Relaxed crystal structures

Mn2NiCu (I4/mmm), relaxed in r2SCAN:
{"group": "I4/mmm", "cell": {"a": 3.619, "c": 7.487}, "sites": [["Mn", "4d", 0, 0.5, 0.25], ["Ni", "2a", 0, 0, 0], ["Cu", "2b", 0, 0, 0.5]]}

Mn2NiCu (I4/mmm), relaxed in OFR2:
{"group": "I4/mmm", "cell": {"a": 3.532, "c": 7.461}, "sites": [["Mn", "4d", 0, 0.5, 0.25], ["Ni", "2a", 0, 0, 0], ["Cu", "2b", 0, 0, 0.5]]}

LiMn2Al (F-43m), relaxed in r2SCAN:
{"group": "F-43m", "cell": {"a": 6.076}, "sites": [["Mn", "4a", 0, 0, 0], ["Mn", "4c", 0.25, 0.25, 0.25], ["Li", "4b", 0.5, 0.5, 0.5], ["Al", "4d", 0.75, 0.75, 0.75]]}

Mn2NiZn (Fm-3m), relaxed in r2SCAN:
{"group": "Fm-3m", "cell": {"a": 5.948}, "sites": [["Mn", "8c", 0.25, 0.25, 0.25], ["Ni", "4a", 0, 0, 0], ["Zn", "4b", 0.5, 0.5, 0.5]]}

MgMn2Zn (F-43m), relaxed in r2SCAN:
{"group": "F-43m", "cell": {"a": 6.266}, "sites": [["Mn", "4a", 0, 0, 0], ["Mn", "4c", 0.25, 0.25, 0.25], ["Mg", "4b", 0.5, 0.5, 0.5], ["Zn", "4d", 0.75, 0.75, 0.75]]}

LiMn2Ga (F-43m), relaxed in r2SCAN:
{"group": "F-43m", "cell": {"a": 6.067}, "sites": [["Mn", "4a", 0, 0, 0], ["Mn", "4c", 0.25, 0.25, 0.25], ["Li", "4b", 0.5, 0.5, 0.5], ["Ga", "4d", 0.75, 0.75, 0.75]]}

LiMn2Zn (F-43m), relaxed in r2SCAN:
{"group": "F-43m", "cell": {"a": 6.11}, "sites": [["Mn", "4a", 0, 0, 0], ["Mn", "4c", 0.25, 0.25, 0.25], ["Li", "4b", 0.5, 0.5, 0.5], ["Zn", "4d", 0.75, 0.75, 0.75]]}

LiMn2In (F-43m), relaxed in r2SCAN:
{"group": "F-43m", "cell": {"a": 6.398}, "sites": [["Mn", "4a", 0, 0, 0], ["Mn", "4c", 0.25, 0.25, 0.25], ["Li", "4b", 0.5, 0.5, 0.5], ["In", "4d", 0.75, 0.75, 0.75]]}

Mn2CuZn (P4mm), relaxed in r2SCAN:
{"group": "P4mm", "cell": {"a": 3.152, "c": 5.448}, "sites": [["Mn", "1a", 0, 0, 0], ["Mn", "1b", 0.5, 0.5, 0.2442], ["Cu", "1a", 0, 0, 0.4983], ["Zn", "1b", 0.5, 0.5, 0.7326]]}

Mn2CuIn (F-43m), relaxed in r2SCAN:
{"group": "F-43m", "cell": {"a": 6.282}, "sites": [["Mn", "4a", 0, 0, 0], ["Mn", "4c", 0.25, 0.25, 0.25], ["Cu", "4b", 0.5, 0.5, 0.5], ["In", "4d", 0.75, 0.75, 0.75]]}

MgMn2Zn (Fm-3m), relaxed in r2SCAN:
{"group": "Fm-3m", "cell": {"a": 6.285}, "sites": [["Mn", "8c", 0.25, 0.25, 0.25], ["Mg", "4a", 0, 0, 0], ["Zn", "4b", 0.5, 0.5, 0.5]]}

MgMn2Zn (P3m1), relaxed in r2SCAN:
{"group": "P3m1", "cell": {"a": 5.172, "c": 8.301}, "sites": [["Mg", "1b", "1/3", "2/3", 0.063], ["Mn", "1b", "1/3", "2/3", 0.4366], ["Mg", "1c", "2/3", "1/3", 0.5585], ["Mg", "1c", "2/3", "1/3", 0.9374], ["Mn", "1a", 0, 0, 0.0076], ["Mn", "1a", 0, 0, 0.4877], ["Mn", "3d", 0.8269, 0.1731, 0.2507], ["Zn", "3d", 0.1694, 0.8306, 0.7441]]}
